Relaxed surfaces of FeVSi2O6 (C2/c)

Miller indices refer to the conventional cell with roughly a = 9.7 Å, b = 9.1 Å, c = 5.0 Å, beta = 103.0°. A slab's termination, or an adsorbate's site, needn't be the most stable one. Unless it was free, the lattice is the bulk crystal's, which may come from another functional.

A (010) slab with CO added as an adsorbate (1 C, 8 Fe, 49 O, 16 Si and 8 V atoms), relaxed in r2SCAN+U with the first 24 atoms held:
82
Lattice="-2.7914 9.4084 0 -10.0612 0 0 0 0 23.2956" pbc="T T F"
O -6.228 3.488 6.083
O -1.2 3.486 6.083
O -9.148 5.918 6.083
O -4.116 5.92 6.082
Fe -7.688 4.703 6.243
Fe -2.658 4.703 6.24
Si -10.565 2.794 7.334
Si -5.533 2.794 7.335
Si -9.843 6.614 7.334
Si -4.811 6.613 7.333
O -5.46 1.189 7.375
O -0.432 1.19 7.377
O -9.915 8.218 7.375
O -4.881 8.218 7.376
V -3.774 0 7.493
V -11.601 9.407 7.493
O -8.974 3.306 7.622
O -3.944 3.308 7.626
O -11.432 6.1 7.625
O -6.402 6.102 7.622
O -6.446 3.312 8.656
O -1.415 3.316 8.656
O -8.93 6.095 8.655
O -3.9 6.092 8.656
Si -8.014 2.853 8.926
Si -2.981 2.853 8.925
Si -7.363 6.555 8.925
Si -2.332 6.553 8.927
V -1.257 0.004 8.957
O -8.018 1.227 8.961
O -2.983 1.228 8.958
O -12.389 8.178 8.963
O -7.359 8.181 8.958
V -9.086 9.403 8.956
O -8.565 3.586 10.23
O -3.539 3.578 10.229
Fe -10.2 4.707 10.224
Fe -5.175 4.701 10.196
O -6.81 5.827 10.23
O -1.779 5.82 10.23
Fe -3.775 0.001 10.592
O -5.412 1.117 10.563
O -0.376 1.141 10.569
O -9.964 8.268 10.568
O -4.932 8.291 10.558
Fe -11.598 9.406 10.598
O -5.963 3.472 11.836
V -7.685 4.705 11.843
V -2.664 4.698 11.832
O -4.384 5.934 11.826
Si -5.963 1.846 11.868
Si -0.928 1.867 11.879
O -10.978 3.497 11.886
O -9.422 5.917 11.882
Si -9.416 7.546 11.881
Si -4.379 7.56 11.861
O -7.528 1.375 12.136
O -2.497 1.402 12.137
O -7.847 8.008 12.141
O -2.814 8.024 12.13
O -10.034 1.383 13.176
O -4.999 1.395 13.168
O -10.383 8.02 13.17
O -5.339 8.015 13.162
V -5.163 4.704 13.298
O -8.526 3.498 13.379
O -3.484 3.514 13.425
V -10.189 4.729 13.412
O -6.844 5.893 13.424
O -1.841 5.886 13.375
Si -11.966 7.491 13.449
Si -8.445 1.897 13.452
Si -3.41 1.91 13.461
Si -6.926 7.498 13.458
Fe -6.286 0.002 14.556
Fe -4.054 9.397 14.552
O -7.745 1.221 14.711
O -2.714 1.214 14.711
O -7.615 8.2 14.708
O -2.604 8.167 14.708
C -9.483 5.55 15.184
O -9.123 5.843 16.218

A (010) slab with H2O added as an adsorbate (8 Fe, 2 H, 49 O, 16 Si and 8 V atoms), relaxed in r2SCAN+U with the first 24 atoms held:
83
Lattice="-2.7914 9.4084 0 -10.0612 0 0 0 0 23.2956" pbc="T T F"
O -6.228 3.488 6.083
O -1.2 3.486 6.083
O -9.148 5.918 6.083
O -4.116 5.92 6.082
Fe -7.688 4.703 6.243
Fe -2.658 4.703 6.24
Si -10.565 2.794 7.334
Si -5.533 2.794 7.335
Si -9.843 6.614 7.334
Si -4.811 6.613 7.333
O -5.46 1.189 7.375
O -0.432 1.19 7.377
O -9.915 8.218 7.375
O -4.881 8.218 7.376
V -3.774 0 7.493
V -11.601 9.407 7.493
O -8.974 3.306 7.622
O -3.944 3.308 7.626
O -11.432 6.1 7.625
O -6.402 6.102 7.622
O -6.446 3.312 8.656
O -1.415 3.316 8.656
O -8.93 6.095 8.655
O -3.9 6.092 8.656
O -7.987 1.222 8.938
Si -8.01 2.849 8.922
Si -2.982 2.833 8.934
Si -7.364 6.535 8.919
Si -2.334 6.564 8.924
O -7.365 8.165 8.932
V -6.286 0.009 8.969
V -1.263 0.016 8.991
O -3.004 1.211 8.983
O -12.392 8.19 8.968
O -8.568 3.589 10.214
O -3.518 3.606 10.218
Fe -5.165 4.704 10.155
Fe -10.179 4.758 10.164
O -6.819 5.836 10.236
O -1.77 5.859 10.231
O -10.248 1.18 10.545
O -9.919 8.236 10.583
Fe -11.511 9.382 10.608
O -5.51 1.111 10.714
O -4.979 8.396 10.737
Fe -6.913 9.109 10.728
H -2.365 0.805 11.466
O -6.04 3.545 11.694
Si -0.636 2.009 11.828
V -2.602 4.705 11.83
O -4.38 5.879 11.805
O -2.218 1.64 11.944
O -10.804 3.608 11.856
V -7.751 4.693 11.866
O -9.524 5.862 11.884
Si -9.466 7.472 11.912
Si -4.395 7.49 11.936
Si -6.076 1.946 11.958
O -7.624 1.436 12.203
O -7.87 7.738 12.174
O -2.848 7.996 12.21
O -3.883 0.351 12.721
H -5.936 9.183 12.994
O -9.996 1.447 13.228
O -10.403 8.008 13.185
O -3.442 3.439 13.258
V -5.159 4.549 13.268
O -5.35 7.779 13.297
Si -3.556 1.836 13.461
O -5.366 1.885 13.49
O -8.508 3.533 13.548
V -10.204 4.731 13.455
O -6.88 5.714 13.528
O -1.858 5.895 13.512
Si -11.986 7.502 13.527
Si -8.424 1.933 13.592
Si -6.989 7.303 13.558
Fe -6.266 0.034 14.574
Fe -1.125 0.176 14.657
O -2.629 1.329 14.684
O -7.724 8.063 14.748
O -7.798 1.162 14.824
O -2.579 8.246 14.773

A (010) slab with H2O added as an adsorbate (8 Fe, 2 H, 49 O, 16 Si and 8 V atoms), relaxed in r2SCAN+U with the first 24 atoms held:
83
Lattice="-2.7914 9.4084 0 -10.0612 0 0 0 0 23.2956" pbc="T T F"
O -6.228 3.488 6.083
O -1.2 3.486 6.083
O -9.148 5.918 6.083
O -4.116 5.92 6.082
Fe -7.688 4.703 6.243
Fe -2.658 4.703 6.24
Si -10.565 2.794 7.334
Si -5.533 2.794 7.335
Si -9.843 6.614 7.334
Si -4.811 6.613 7.333
O -5.46 1.189 7.375
O -0.432 1.19 7.377
O -9.915 8.218 7.375
O -4.881 8.218 7.376
V -3.774 0 7.493
V -11.601 9.407 7.493
O -8.974 3.306 7.622
O -3.944 3.308 7.626
O -11.432 6.1 7.625
O -6.402 6.102 7.622
O -6.446 3.312 8.656
O -1.415 3.316 8.656
O -8.93 6.095 8.655
O -3.9 6.092 8.656
Si -8.013 2.854 8.925
Si -2.982 2.854 8.928
Si -7.362 6.556 8.925
Si -2.333 6.553 8.926
V -6.291 0.002 8.953
O -8.018 1.228 8.96
O -2.984 1.228 8.962
O -12.391 8.178 8.959
O -7.359 8.182 8.959
V -4.055 9.403 8.958
O -8.567 3.586 10.229
O -3.531 3.581 10.235
Fe -10.209 4.7 10.199
Fe -5.167 4.71 10.221
O -6.81 5.83 10.231
O -1.779 5.828 10.233
O -5.41 1.124 10.565
O -0.381 1.112 10.567
O -9.962 8.292 10.567
O -4.935 8.275 10.574
Fe -11.6 9.404 10.586
Fe -6.564 9.407 10.598
O -10.995 3.463 11.831
O -5.958 3.49 11.838
V -7.688 4.715 11.837
V -2.659 4.703 11.846
O -9.422 5.938 11.843
Si -0.933 1.839 11.872
Si -5.956 1.869 11.865
O -4.386 5.913 11.853
Si -4.385 7.534 11.876
Si -9.412 7.562 11.871
O -7.53 1.404 12.136
O -7.845 8.021 12.148
O -2.492 1.367 12.154
O -2.824 8.021 12.153
O -10.018 1.392 13.173
O -5 1.394 13.166
O -10.372 8.03 13.176
O -5.346 7.997 13.181
V -10.251 4.716 13.289
Si -8.445 1.936 13.439
O -8.552 3.539 13.42
O -3.454 3.506 13.412
V -5.187 4.666 13.409
O -6.892 5.892 13.445
O -1.84 5.914 13.439
Si -3.41 1.907 13.467
Si -11.966 7.517 13.47
Si -6.936 7.495 13.469
Fe -6.281 0.001 14.516
Fe -4.075 9.392 14.562
O -2.733 1.201 14.724
O -7.668 1.332 14.709
O -7.629 8.192 14.722
O -2.573 8.23 14.725
H -7.014 4.304 14.992
H -6.536 2.867 15.101
O -6.201 3.786 15.097

A (010) slab (8 Fe, 48 O, 16 Si and 8 V atoms), relaxed in r2SCAN+U with the first 24 atoms held:
80
Lattice="-2.7914 9.4084 0 -10.0612 0 0 0 0 23.2956" pbc="T T F"
O -6.228 3.488 6.083
O -1.2 3.486 6.083
O -9.148 5.918 6.083
O -4.116 5.92 6.082
Fe -7.688 4.703 6.243
Fe -2.658 4.703 6.24
Si -10.565 2.794 7.334
Si -5.533 2.794 7.335
Si -9.843 6.614 7.334
Si -4.811 6.613 7.333
O -5.46 1.189 7.375
O -0.432 1.19 7.377
O -9.915 8.218 7.375
O -4.881 8.218 7.376
V -3.774 0 7.493
V -11.601 9.407 7.493
O -8.974 3.306 7.622
O -3.944 3.308 7.626
O -11.432 6.1 7.625
O -6.402 6.102 7.622
O -6.446 3.312 8.656
O -1.415 3.316 8.656
O -8.93 6.095 8.655
O -3.9 6.092 8.656
Si -8.014 2.853 8.926
Si -2.982 2.854 8.928
Si -7.362 6.555 8.925
Si -2.332 6.554 8.927
V -6.292 -0.001 8.955
V -1.261 0 8.956
O -8.018 1.227 8.96
O -2.985 1.229 8.962
O -12.39 8.179 8.961
O -7.358 8.18 8.96
O -8.567 3.583 10.23
O -3.536 3.583 10.232
Fe -10.204 4.704 10.201
Fe -5.173 4.704 10.201
O -6.809 5.824 10.229
O -1.779 5.824 10.232
Fe -8.806 0.001 10.598
O -5.413 1.119 10.567
O -0.383 1.12 10.569
O -9.962 8.288 10.568
O -4.931 8.288 10.569
Fe -6.568 9.407 10.597
O -10.993 3.476 11.839
O -5.961 3.475 11.838
V -7.688 4.703 11.842
V -2.657 4.703 11.844
O -9.412 5.932 11.837
O -4.382 5.932 11.838
Si -5.965 1.849 11.872
Si -0.936 1.851 11.873
Si -9.408 7.557 11.872
Si -4.378 7.557 11.873
O -7.535 1.389 12.139
O -2.503 1.389 12.145
O -7.841 8.018 12.143
O -2.811 8.019 12.145
O -10.035 1.398 13.173
O -5.004 1.396 13.174
O -10.369 8.011 13.175
O -5.339 8.01 13.176
V -10.202 4.705 13.306
V -5.174 4.705 13.305
O -8.517 3.515 13.422
O -3.488 3.515 13.424
O -6.858 5.893 13.424
O -1.826 5.894 13.424
Si -8.446 1.91 13.462
Si -3.416 1.911 13.466
Si -11.959 7.499 13.466
Si -6.929 7.498 13.465
Fe -6.292 0 14.558
Fe -1.262 0 14.56
O -7.747 1.22 14.714
O -2.72 1.216 14.717
O -7.624 8.192 14.717
O -2.593 8.193 14.717
